Relaxed structures from a DFT study of an adlayer of C2H4 on Rh(111)

They can include metastable forms and reference structures, such as a clean host or a free molecule. Learned potentials proposed many of the starting structures, and made any amorphous part.

A slab (C12H24Rh64), relaxed in rev-vdW-DF2 with the first 32 atoms held:
100
Lattice="10.7803 0 0 -5.3901 9.336 0 0 0 22.5" pbc="T T F"
Rh 0 1.556 6
Rh 2.695 1.556 6
Rh 5.39 1.556 6
Rh 8.085 1.556 6
Rh -1.347 3.89 6
Rh 1.347 3.89 6
Rh 4.043 3.89 6
Rh 6.738 3.89 6
Rh -2.695 6.224 6
Rh 0 6.224 6
Rh 2.695 6.224 6
Rh 5.39 6.224 6
Rh -4.043 8.558 6
Rh -1.348 8.558 6
Rh 1.348 8.558 6
Rh 4.043 8.558 6
Rh 1.347 0.778 8.2
Rh 4.043 0.778 8.2
Rh 6.738 0.778 8.2
Rh 9.433 0.778 8.2
Rh 0 3.112 8.2
Rh 2.695 3.112 8.2
Rh 5.39 3.112 8.2
Rh 8.085 3.112 8.2
Rh -1.347 5.446 8.2
Rh 1.347 5.446 8.2
Rh 4.043 5.446 8.2
Rh 6.738 5.446 8.2
Rh -2.695 7.78 8.2
Rh 0 7.78 8.2
Rh 2.695 7.78 8.2
Rh 5.39 7.78 8.2
Rh 4.018 2.343 10.347
Rh 9.408 2.343 10.347
Rh 1.34 2.336 10.363
Rh 6.73 2.336 10.363
Rh -0.014 4.677 10.36
Rh 2.681 4.677 10.369
Rh 5.377 4.677 10.36
Rh 8.071 4.677 10.369
Rh -4.027 6.997 10.396
Rh -1.354 7.012 10.392
Rh 1.363 6.997 10.396
Rh 4.036 7.012 10.393
Rh -5.389 9.333 10.366
Rh -2.687 9.325 10.424
Rh 0.001 9.333 10.366
Rh 2.703 9.325 10.424
Rh -0.049 1.591 12.459
Rh 5.341 1.591 12.459
Rh -1.376 3.889 12.49
Rh 4.014 3.889 12.49
Rh 0.017 6.216 12.493
Rh 5.407 6.216 12.493
Rh -4.026 8.569 12.549
Rh 1.364 8.569 12.549
Rh 2.632 1.604 12.639
Rh 8.022 1.605 12.639
Rh 1.284 3.878 12.605
Rh 6.674 3.878 12.605
Rh -2.69 6.21 12.732
Rh 2.7 6.21 12.732
Rh -1.323 8.615 12.737
Rh 4.068 8.615 12.737
C -0.063 8.312 14.527
C 5.324 8.312 14.527
C 1.137 3.203 14.608
C 6.528 3.204 14.608
C -1.807 5.367 14.585
C 3.585 5.363 14.584
H -4.392 8.654 14.566
H 1 8.655 14.566
C 2.106 2.091 14.65
C 7.498 2.093 14.65
C -1.06 9.311 14.731
C 4.328 9.311 14.731
H 4.66 1.015 14.816
H 10.049 1.015 14.816
H 0.1 2.914 14.835
H 5.491 2.914 14.836
H -2.002 4.307 14.781
H 3.389 4.304 14.779
H -0.773 5.636 14.811
H 4.619 5.633 14.81
C -2.847 6.314 14.831
C 2.546 6.312 14.83
H -0.18 7.338 14.997
H 5.208 7.338 14.998
H 1.716 1.152 15.067
H 7.108 1.154 15.067
H 3.063 2.344 15.129
H 8.455 2.347 15.128
H 1.4 4.089 15.2
H 6.791 4.091 15.199
H 1.572 5.957 15.175
H 6.959 5.959 15.174
H -2.579 7.296 15.221
H 2.815 7.293 15.222
H -1.939 9.094 15.344
H 3.449 9.095 15.343

A slab (C12H24Rh64), relaxed in rev-vdW-DF2 with the first 32 atoms held:
100
Lattice="10.7803 0 0 -5.3901 9.336 0 0 0 22.5" pbc="T T F"
Rh 0 1.556 6
Rh 2.695 1.556 6
Rh 5.39 1.556 6
Rh 8.085 1.556 6
Rh -1.347 3.89 6
Rh 1.347 3.89 6
Rh 4.043 3.89 6
Rh 6.738 3.89 6
Rh -2.695 6.224 6
Rh 0 6.224 6
Rh 2.695 6.224 6
Rh 5.39 6.224 6
Rh -4.043 8.558 6
Rh -1.348 8.558 6
Rh 1.348 8.558 6
Rh 4.043 8.558 6
Rh 1.347 0.778 8.2
Rh 4.043 0.778 8.2
Rh 6.738 0.778 8.2
Rh 9.433 0.778 8.2
Rh 0 3.112 8.2
Rh 2.695 3.112 8.2
Rh 5.39 3.112 8.2
Rh 8.085 3.112 8.2
Rh -1.347 5.446 8.2
Rh 1.347 5.446 8.2
Rh 4.043 5.446 8.2
Rh 6.738 5.446 8.2
Rh -2.695 7.78 8.2
Rh 0 7.78 8.2
Rh 2.695 7.78 8.2
Rh 5.39 7.78 8.2
Rh 2.679 0.009 10.341
Rh 5.388 0.013 10.367
Rh 8.077 0.002 10.382
Rh 10.763 0.005 10.38
Rh -1.344 2.332 10.386
Rh 1.335 2.346 10.38
Rh 4.045 2.35 10.38
Rh 6.731 2.342 10.386
Rh -0.006 4.674 10.381
Rh 2.694 4.67 10.379
Rh 5.401 4.662 10.429
Rh 8.075 4.669 10.386
Rh -1.359 6.997 10.366
Rh 1.338 7.007 10.371
Rh 4.041 7.002 10.379
Rh 6.725 6.992 10.38
Rh 8.092 1.536 12.502
Rh 2.703 1.555 12.486
Rh -1.326 3.894 12.502
Rh 2.665 6.241 12.493
Rh -4.039 8.552 12.486
Rh -1.374 8.573 12.478
Rh 5.363 1.524 12.626
Rh 1.352 3.923 12.616
Rh 4.012 3.879 12.615
Rh -0.023 6.222 12.607
Rh -2.68 6.265 12.625
Rh 5.384 6.256 12.615
Rh 4.015 8.537 12.617
Rh 1.336 8.579 12.607
Rh 6.734 3.893 12.716
Rh 0.016 1.546 12.754
C 7.798 3.271 14.546
C 5.38 0.773 14.614
C 3.372 3.773 14.636
C 1.99 4.256 14.613
C -0.638 6.106 14.629
C -2.004 6.647 14.605
C 5.157 6.864 14.635
C 4.042 7.813 14.613
C 1.115 9.163 14.63
C 0.927 1.018 14.666
H -2.028 3.771 14.744
C -0.292 1.722 14.844
H 7.821 2.195 14.753
C 6.605 3.98 14.825
H -2.066 7.724 14.836
H 4.404 0.322 14.858
H 1.873 1.526 14.879
H 1.893 5.323 14.858
H 3.072 7.356 14.855
H -4.432 9.28 14.876
H 7.453 0.252 14.981
H 3.504 2.741 14.988
H -0.564 5.067 14.974
H 6.115 7.27 14.987
H 4.079 4.444 15.133
H 4.935 5.915 15.133
H 0.124 6.714 15.131
H 0.937 8.203 15.128
H 9.599 1.184 15.172
H 5.519 1.694 15.195
H -0.271 2.76 15.176
H 5.741 3.437 15.196
H 1.26 3.671 15.186
H 6.674 4.999 15.194
H -2.749 6.097 15.193
H 4.176 8.737 15.188

A slab (C12H24Rh64), relaxed in rev-vdW-DF2 with the first 32 atoms held:
100
Lattice="10.7803 0 0 -5.3901 9.336 0 0 0 22.5" pbc="T T F"
Rh 0 1.556 6
Rh 2.695 1.556 6
Rh 5.39 1.556 6
Rh 8.085 1.556 6
Rh -1.347 3.89 6
Rh 1.347 3.89 6
Rh 4.043 3.89 6
Rh 6.738 3.89 6
Rh -2.695 6.224 6
Rh 0 6.224 6
Rh 2.695 6.224 6
Rh 5.39 6.224 6
Rh -4.043 8.558 6
Rh -1.348 8.558 6
Rh 1.348 8.558 6
Rh 4.043 8.558 6
Rh 1.347 0.778 8.2
Rh 4.043 0.778 8.2
Rh 6.738 0.778 8.2
Rh 9.433 0.778 8.2
Rh 0 3.112 8.2
Rh 2.695 3.112 8.2
Rh 5.39 3.112 8.2
Rh 8.085 3.112 8.2
Rh -1.347 5.446 8.2
Rh 1.347 5.446 8.2
Rh 4.043 5.446 8.2
Rh 6.738 5.446 8.2
Rh -2.695 7.78 8.2
Rh 0 7.78 8.2
Rh 2.695 7.78 8.2
Rh 5.39 7.78 8.2
Rh 0.001 0.013 10.38
Rh 8.079 0.015 10.385
Rh 1.345 2.333 10.355
Rh 4.044 2.336 10.358
Rh 6.733 2.34 10.368
Rh 9.419 2.338 10.383
Rh -0.01 4.672 10.357
Rh 2.708 4.683 10.389
Rh 5.376 4.669 10.432
Rh 8.076 4.665 10.377
Rh -1.356 7.011 10.354
Rh 1.362 7.013 10.369
Rh 4.047 7.008 10.376
Rh 6.719 7 10.373
Rh -2.69 9.333 10.402
Rh -0.011 9.33 10.4
Rh 2.685 1.56 12.505
Rh 5.375 1.567 12.488
Rh 1.34 3.947 12.471
Rh -2.689 6.23 12.489
Rh -0.009 6.252 12.483
Rh 4.033 8.626 12.495
Rh 0.007 1.592 12.613
Rh 8.033 1.611 12.644
Rh -1.287 3.916 12.628
Rh 6.763 3.914 12.602
Rh 5.405 6.244 12.612
Rh 2.677 6.277 12.633
Rh -4.096 8.583 12.611
Rh 1.38 8.59 12.611
Rh 3.998 3.901 12.736
Rh -1.363 8.549 12.761
C 3.803 2.627 14.511
H 2.946 1.931 14.589
C 7.446 2.145 14.641
C 0.044 2.156 14.636
C -0.387 3.565 14.561
C 5.824 6.71 14.631
C 2.276 6.796 14.646
C 1.947 8.224 14.624
C 5.947 8.169 14.575
C 6.998 3.545 14.66
C -1.352 7.46 14.659
H 4.738 2.168 14.842
C 3.544 3.992 14.806
H 0.42 4.29 14.761
H 5.004 8.697 14.791
H 6.675 1.421 14.934
H -2.247 6.863 14.861
H -0.423 6.923 14.874
C -1.412 8.866 14.852
H 2.783 8.88 14.902
H 1.064 2 15.009
H 2.516 4.283 15.027
H 7.726 4.273 15.037
H 1.462 6.146 14.999
H 6.719 6.174 14.965
H -0.648 1.468 15.136
H 6.016 3.734 15.101
H 4.863 0.066 15.198
H 8.38 1.932 15.173
H -1.269 3.842 15.155
H 4.939 6.328 15.151
H 3.212 6.541 15.153
H 1.043 8.519 15.169
H -4.019 8.63 15.153
H -2.347 9.313 15.188
H 4.296 4.576 15.34

A slab (C14H28Rh64), relaxed in rev-vdW-DF2 with the first 32 atoms held:
106
Lattice="10.7803 0 0 -5.3901 9.336 0 0 0 22.5" pbc="T T F"
Rh 0 1.556 6
Rh 2.695 1.556 6
Rh 5.39 1.556 6
Rh 8.085 1.556 6
Rh -1.347 3.89 6
Rh 1.347 3.89 6
Rh 4.043 3.89 6
Rh 6.738 3.89 6
Rh -2.695 6.224 6
Rh 0 6.224 6
Rh 2.695 6.224 6
Rh 5.39 6.224 6
Rh -4.043 8.558 6
Rh -1.348 8.558 6
Rh 1.348 8.558 6
Rh 4.043 8.558 6
Rh 1.347 0.778 8.2
Rh 4.043 0.778 8.2
Rh 6.738 0.778 8.2
Rh 9.433 0.778 8.2
Rh 0 3.112 8.2
Rh 2.695 3.112 8.2
Rh 5.39 3.112 8.2
Rh 8.085 3.112 8.2
Rh -1.347 5.446 8.2
Rh 1.347 5.446 8.2
Rh 4.043 5.446 8.2
Rh 6.738 5.446 8.2
Rh -2.695 7.78 8.2
Rh 0 7.78 8.2
Rh 2.695 7.78 8.2
Rh 5.39 7.78 8.2
Rh 5.379 9.327 10.346
Rh 5.386 0.003 10.39
Rh 8.068 0.01 10.4
Rh 1.355 2.348 10.366
Rh 4.054 2.343 10.394
Rh 6.725 2.344 10.398
Rh 9.41 2.347 10.36
Rh 0.006 4.668 10.407
Rh 2.696 4.674 10.407
Rh 5.376 4.679 10.394
Rh 8.076 4.673 10.39
Rh -1.335 6.991 10.393
Rh 1.341 7.01 10.397
Rh 4.022 6.999 10.388
Rh 6.737 6.985 10.37
Rh -2.682 9.334 10.373
Rh -0.016 1.559 12.454
Rh -4.051 8.579 12.455
Rh 2.671 1.539 12.579
Rh 5.387 1.528 12.597
Rh 8.12 1.605 12.618
Rh 1.365 3.83 12.628
Rh -1.382 3.908 12.583
Rh 4.051 3.891 12.6
Rh 6.677 3.936 12.603
Rh -2.686 6.215 12.589
Rh 0.035 6.198 12.611
Rh 2.661 6.244 12.608
Rh 5.356 6.301 12.629
Rh -1.405 8.533 12.615
Rh 1.324 8.601 12.604
Rh 4.047 8.59 12.57
C 5.599 0.988 14.632
C 2.135 1.686 14.6
C 8.796 2.135 14.598
C 1.56 3.024 14.624
C -1.723 3.566 14.631
C 4.59 3.872 14.641
C 6.025 4.105 14.625
C 0.668 6.044 14.633
C 2.103 6.28 14.644
C -2.369 6.578 14.632
C 5.139 7.139 14.617
C -2.122 8.012 14.584
C 4.554 8.473 14.6
C 1.084 9.166 14.631
H -2.999 8.617 14.837
H 1.42 0.895 14.856
H 9.666 1.524 14.857
H 5.26 9.269 14.862
H 7.479 0.024 15.005
H 4.591 0.794 14.996
H 4.275 2.91 15.043
H 0.534 3.027 14.988
H 8.243 4.184 14.988
H 0.382 5.062 15.002
H 6.312 5.091 14.982
H -1.547 5.972 14.991
H 6.163 7.142 14.986
H 2.415 7.247 15.036
H 6.019 1.872 15.105
H 6.637 3.337 15.1
H 2.172 3.774 15.126
H -0.795 3.88 15.108
H 4.02 4.686 15.084
H 2.674 5.473 15.101
H -3.292 6.263 15.12
H 4.529 6.383 15.114
H 0.055 6.816 15.102
H 0.661 8.281 15.1
H -1.245 8.362 15.143
H 3.616 8.609 15.148
H 3.067 1.542 15.155
H 7.913 1.799 15.156

A slab (C14H28Rh64), relaxed in rev-vdW-DF2 with the first 32 atoms held:
106
Lattice="10.7803 0 0 -5.3901 9.336 0 0 0 22.5" pbc="T T F"
Rh 0 1.556 6
Rh 2.695 1.556 6
Rh 5.39 1.556 6
Rh 8.085 1.556 6
Rh -1.347 3.89 6
Rh 1.347 3.89 6
Rh 4.043 3.89 6
Rh 6.738 3.89 6
Rh -2.695 6.224 6
Rh 0 6.224 6
Rh 2.695 6.224 6
Rh 5.39 6.224 6
Rh -4.043 8.558 6
Rh -1.348 8.558 6
Rh 1.348 8.558 6
Rh 4.043 8.558 6
Rh 1.347 0.778 8.2
Rh 4.043 0.778 8.2
Rh 6.738 0.778 8.2
Rh 9.433 0.778 8.2
Rh 0 3.112 8.2
Rh 2.695 3.112 8.2
Rh 5.39 3.112 8.2
Rh 8.085 3.112 8.2
Rh -1.347 5.446 8.2
Rh 1.347 5.446 8.2
Rh 4.043 5.446 8.2
Rh 6.738 5.446 8.2
Rh -2.695 7.78 8.2
Rh 0 7.78 8.2
Rh 2.695 7.78 8.2
Rh 5.39 7.78 8.2
Rh 5.379 9.327 10.346
Rh 5.386 0.003 10.391
Rh 8.068 0.01 10.4
Rh 1.356 2.348 10.366
Rh 4.055 2.343 10.394
Rh 6.725 2.344 10.398
Rh 9.41 2.347 10.36
Rh 0.006 4.668 10.407
Rh 2.696 4.673 10.407
Rh 5.376 4.679 10.394
Rh 8.076 4.673 10.39
Rh -1.334 6.991 10.393
Rh 1.342 7.01 10.397
Rh 4.023 6.999 10.388
Rh 6.737 6.985 10.37
Rh -2.682 9.334 10.373
Rh -0.015 1.559 12.454
Rh -4.051 8.579 12.455
Rh 2.672 1.538 12.579
Rh 5.388 1.528 12.598
Rh 8.121 1.605 12.618
Rh 1.365 3.83 12.627
Rh -1.382 3.908 12.583
Rh 4.052 3.891 12.6
Rh 6.678 3.936 12.603
Rh -2.685 6.215 12.589
Rh 0.036 6.198 12.611
Rh 2.663 6.244 12.607
Rh 5.357 6.301 12.629
Rh -1.404 8.533 12.616
Rh 1.325 8.601 12.604
Rh 4.048 8.59 12.57
C 5.602 0.987 14.632
C 2.138 1.685 14.6
C 8.797 2.135 14.597
C 1.561 3.022 14.623
C -1.721 3.566 14.63
C 4.593 3.872 14.641
C 6.028 4.105 14.625
C 0.671 6.043 14.633
C 2.106 6.279 14.644
C -2.366 6.577 14.633
C 5.143 7.139 14.617
C -2.116 8.011 14.585
C 4.556 8.473 14.599
C 1.088 9.165 14.631
H -2.991 8.618 14.841
H 1.426 0.893 14.857
H 9.668 1.524 14.856
H 5.262 9.27 14.861
H 7.483 0.024 15.003
H 4.595 0.793 14.997
H 4.277 2.911 15.043
H 0.534 3.023 14.985
H 8.245 4.184 14.987
H 0.385 5.061 15.001
H 6.315 5.091 14.982
H -1.544 5.969 14.99
H 6.168 7.144 14.983
H 2.419 7.246 15.036
H 6.022 1.872 15.104
H 6.639 3.337 15.1
H 2.171 3.774 15.126
H -0.793 3.88 15.107
H 4.022 4.686 15.084
H 2.677 5.472 15.1
H -3.288 6.263 15.122
H 4.536 6.383 15.116
H 0.059 6.815 15.102
H 0.665 8.281 15.101
H -1.237 8.358 15.143
H 3.619 8.607 15.148
H 3.072 1.544 15.154
H 7.914 1.799 15.155

A slab (C14H28Rh64), relaxed in rev-vdW-DF2 with the first 32 atoms held:
106
Lattice="10.7803 0 0 -5.3901 9.336 0 0 0 22.5" pbc="T T F"
Rh 0 1.556 6
Rh 2.695 1.556 6
Rh 5.39 1.556 6
Rh 8.085 1.556 6
Rh -1.347 3.89 6
Rh 1.347 3.89 6
Rh 4.043 3.89 6
Rh 6.738 3.89 6
Rh -2.695 6.224 6
Rh 0 6.224 6
Rh 2.695 6.224 6
Rh 5.39 6.224 6
Rh -4.043 8.558 6
Rh -1.348 8.558 6
Rh 1.348 8.558 6
Rh 4.043 8.558 6
Rh 1.347 0.778 8.2
Rh 4.043 0.778 8.2
Rh 6.738 0.778 8.2
Rh 9.433 0.778 8.2
Rh 0 3.112 8.2
Rh 2.695 3.112 8.2
Rh 5.39 3.112 8.2
Rh 8.085 3.112 8.2
Rh -1.347 5.446 8.2
Rh 1.347 5.446 8.2
Rh 4.043 5.446 8.2
Rh 6.738 5.446 8.2
Rh -2.695 7.78 8.2
Rh 0 7.78 8.2
Rh 2.695 7.78 8.2
Rh 5.39 7.78 8.2
Rh -2.706 9.326 10.346
Rh 8.082 0.001 10.391
Rh 10.763 0.008 10.4
Rh 1.325 2.345 10.36
Rh 4.051 2.347 10.366
Rh 6.75 2.341 10.394
Rh 9.421 2.342 10.398
Rh -0.009 4.671 10.39
Rh 2.702 4.667 10.407
Rh 5.391 4.672 10.407
Rh 8.072 4.677 10.393
Rh -1.348 6.984 10.37
Rh 1.361 6.99 10.394
Rh 4.037 7.008 10.397
Rh 6.718 6.998 10.388
Rh 0.014 9.332 10.373
Rh 2.681 1.556 12.454
Rh -1.355 8.576 12.455
Rh 5.368 1.535 12.578
Rh 8.084 1.524 12.598
Rh 0.037 1.601 12.617
Rh 4.061 3.826 12.628
Rh -1.406 3.933 12.603
Rh 1.314 3.904 12.583
Rh 6.748 3.887 12.601
Rh 0.011 6.212 12.588
Rh 2.732 6.194 12.611
Rh 5.358 6.24 12.607
Rh -2.727 6.298 12.628
Rh 1.291 8.529 12.616
Rh -4.036 8.587 12.572
Rh 4.021 8.597 12.604
C 8.3 0.977 14.632
C 4.838 1.675 14.6
C 0.716 2.123 14.597
C 4.26 3.012 14.623
C 0.977 3.554 14.63
C 7.292 3.861 14.641
C -2.053 4.094 14.625
C 3.369 6.032 14.632
C 4.804 6.269 14.644
C 0.332 6.567 14.633
C -2.941 7.127 14.618
C 0.582 8.001 14.586
C -3.524 8.462 14.599
C 3.785 9.154 14.632
H -0.293 8.607 14.843
H 4.126 0.882 14.857
H 1.588 1.512 14.854
H -2.817 9.257 14.862
H 10.18 0.011 15.006
H 7.293 0.783 14.996
H 6.977 2.899 15.04
H 3.233 3.012 14.984
H 0.164 4.172 14.988
H 3.084 5.049 14.998
H -1.766 5.079 14.984
H 1.154 5.959 14.989
H -1.916 7.128 14.986
H 5.117 7.235 15.038
H 8.721 1.86 15.105
H -1.442 3.325 15.098
H 4.87 3.763 15.126
H 1.906 3.868 15.107
H 6.722 4.674 15.087
H 5.375 5.461 15.097
H -0.59 6.252 15.121
H -3.551 6.371 15.114
H 2.756 6.802 15.104
H 1.462 8.348 15.142
H 3.36 8.269 15.099
H -4.461 8.598 15.148
H 5.771 1.533 15.154
H -0.165 1.786 15.156

A slab (C14H28Rh64), relaxed in rev-vdW-DF2 with the first 32 atoms held:
106
Lattice="10.7803 0 0 -5.3901 9.336 0 0 0 22.5" pbc="T T F"
Rh 0 1.556 6
Rh 2.695 1.556 6
Rh 5.39 1.556 6
Rh 8.085 1.556 6
Rh -1.347 3.89 6
Rh 1.347 3.89 6
Rh 4.043 3.89 6
Rh 6.738 3.89 6
Rh -2.695 6.224 6
Rh 0 6.224 6
Rh 2.695 6.224 6
Rh 5.39 6.224 6
Rh -4.043 8.558 6
Rh -1.348 8.558 6
Rh 1.348 8.558 6
Rh 4.043 8.558 6
Rh 1.347 0.778 8.2
Rh 4.043 0.778 8.2
Rh 6.738 0.778 8.2
Rh 9.433 0.778 8.2
Rh 0 3.112 8.2
Rh 2.695 3.112 8.2
Rh 5.39 3.112 8.2
Rh 8.085 3.112 8.2
Rh -1.347 5.446 8.2
Rh 1.347 5.446 8.2
Rh 4.043 5.446 8.2
Rh 6.738 5.446 8.2
Rh -2.695 7.78 8.2
Rh 0 7.78 8.2
Rh 2.695 7.78 8.2
Rh 5.39 7.78 8.2
Rh 5.378 9.325 10.346
Rh 5.385 0.001 10.39
Rh 8.067 0.008 10.4
Rh 1.354 2.346 10.366
Rh 4.054 2.341 10.394
Rh 6.724 2.342 10.398
Rh 9.409 2.345 10.36
Rh 0.005 4.666 10.407
Rh 2.695 4.671 10.407
Rh 5.375 4.677 10.393
Rh 8.075 4.67 10.39
Rh -1.335 6.989 10.394
Rh 1.341 7.007 10.397
Rh 4.022 6.997 10.388
Rh 6.736 6.983 10.37
Rh -2.683 9.332 10.373
Rh -0.017 1.555 12.455
Rh -4.053 8.575 12.455
Rh 2.671 1.534 12.578
Rh 5.386 1.523 12.597
Rh 8.118 1.599 12.617
Rh 1.363 3.825 12.628
Rh -1.385 3.903 12.584
Rh 4.05 3.887 12.6
Rh 6.675 3.932 12.603
Rh -2.687 6.21 12.588
Rh 0.034 6.193 12.611
Rh 2.66 6.239 12.607
Rh 5.355 6.297 12.629
Rh -1.407 8.528 12.616
Rh 1.323 8.595 12.604
Rh 4.046 8.585 12.57
C 5.597 0.977 14.631
C 2.134 1.675 14.599
C 8.794 2.122 14.596
C 1.555 3.011 14.623
C -1.727 3.553 14.63
C 4.587 3.861 14.642
C 6.022 4.094 14.625
C 0.665 6.033 14.633
C 2.1 6.269 14.644
C -2.371 6.566 14.633
C 5.137 7.127 14.618
C -2.122 8 14.585
C 4.553 8.461 14.599
C 1.082 9.154 14.631
H -2.998 8.606 14.839
H 1.422 0.881 14.855
H 9.666 1.511 14.852
H 5.26 9.256 14.862
H 7.477 0.011 15.006
H 4.589 0.783 14.994
H 4.272 2.899 15.041
H 0.528 3.01 14.985
H 8.238 4.17 14.986
H 0.38 5.051 15.002
H 6.309 5.078 14.985
H -1.55 5.958 14.991
H 6.161 7.129 14.987
H 2.412 7.235 15.037
H 6.017 1.861 15.105
H 6.633 3.324 15.097
H 2.164 3.763 15.128
H -0.799 3.868 15.107
H 4.017 4.674 15.088
H 2.671 5.461 15.098
H -3.294 6.25 15.12
H 4.527 6.371 15.115
H 0.052 6.803 15.104
H -1.244 8.348 15.143
H 0.658 8.27 15.099
H 3.615 8.597 15.147
H 3.067 1.534 15.154
H 7.912 1.785 15.155

A slab (C16H32Rh64), relaxed in rev-vdW-DF2 with the first 32 atoms held:
112
Lattice="10.7803 0 0 -5.3901 9.336 0 0 0 22.5" pbc="T T F"
Rh 0 1.556 6
Rh 2.695 1.556 6
Rh 5.39 1.556 6
Rh 8.085 1.556 6
Rh -1.347 3.89 6
Rh 1.347 3.89 6
Rh 4.043 3.89 6
Rh 6.738 3.89 6
Rh -2.695 6.224 6
Rh 0 6.224 6
Rh 2.695 6.224 6
Rh 5.39 6.224 6
Rh -4.043 8.558 6
Rh -1.348 8.558 6
Rh 1.348 8.558 6
Rh 4.043 8.558 6
Rh 1.347 0.778 8.2
Rh 4.043 0.778 8.2
Rh 6.738 0.778 8.2
Rh 9.433 0.778 8.2
Rh 0 3.112 8.2
Rh 2.695 3.112 8.2
Rh 5.39 3.112 8.2
Rh 8.085 3.112 8.2
Rh -1.347 5.446 8.2
Rh 1.347 5.446 8.2
Rh 4.043 5.446 8.2
Rh 6.738 5.446 8.2
Rh -2.695 7.78 8.2
Rh 0 7.78 8.2
Rh 2.695 7.78 8.2
Rh 5.39 7.78 8.2
Rh 2.686 0.004 10.395
Rh 5.393 0 10.384
Rh 8.082 0.008 10.386
Rh -1.345 2.334 10.384
Rh 1.344 2.342 10.386
Rh 4.038 2.33 10.394
Rh 6.729 2.338 10.395
Rh -0.009 4.672 10.395
Rh 2.697 4.668 10.384
Rh 5.387 4.676 10.386
Rh 8.081 4.664 10.394
Rh -4.04 7.002 10.384
Rh -1.351 7.01 10.386
Rh 1.343 6.998 10.394
Rh 4.034 7.006 10.395
Rh 5.386 9.332 10.394
Rh 5.349 1.536 12.584
Rh 0.011 1.566 12.591
Rh 2.643 1.55 12.586
Rh 8.089 1.579 12.591
Rh -1.389 3.87 12.584
Rh 1.351 3.913 12.591
Rh 4.054 3.9 12.591
Rh 6.686 3.884 12.587
Rh -2.684 6.234 12.591
Rh -0.052 6.218 12.586
Rh 2.654 6.204 12.584
Rh 5.394 6.247 12.591
Rh -4.084 8.538 12.584
Rh -1.344 8.581 12.591
Rh 1.359 8.568 12.591
Rh 3.991 8.552 12.586
C 4.929 1.073 14.595
C 2.021 1.442 14.598
C 0.602 1.686 14.608
C 8.475 2.056 14.604
C -1.809 3.406 14.595
C 6.063 3.776 14.598
C 4.645 4.02 14.607
C 1.737 4.391 14.604
C 2.234 5.74 14.595
C -0.675 6.11 14.598
C -2.093 6.354 14.608
C 5.78 6.725 14.604
C -4.504 8.075 14.595
C 3.368 8.444 14.598
C 1.95 8.688 14.608
C -0.958 9.058 14.604
H 7.088 0.328 14.977
H 2.278 0.469 14.97
H 9.193 1.351 14.976
H 4.213 1.783 14.961
H 0.35 2.662 14.977
H 6.32 2.803 14.971
H 2.455 3.685 14.976
H 8.256 4.117 14.961
H 4.393 4.996 14.977
H -0.417 5.137 14.971
H 6.498 6.019 14.976
H 1.518 6.451 14.961
H -2.345 7.33 14.977
H 3.625 7.471 14.971
H -0.24 8.353 14.977
H 5.561 8.785 14.96
H 0.019 0.938 15.137
H 5.876 1.209 15.109
H 7.531 1.926 15.126
H 2.612 2.196 15.11
H 4.061 3.272 15.136
H -0.862 3.543 15.109
H 0.794 4.261 15.126
H 6.654 4.53 15.11
H -2.676 5.606 15.137
H 3.181 5.877 15.109
H 4.836 6.595 15.126
H -0.084 6.864 15.11
H 1.367 7.939 15.137
H -3.557 8.211 15.109
H -1.902 8.929 15.126
H 3.959 9.198 15.11
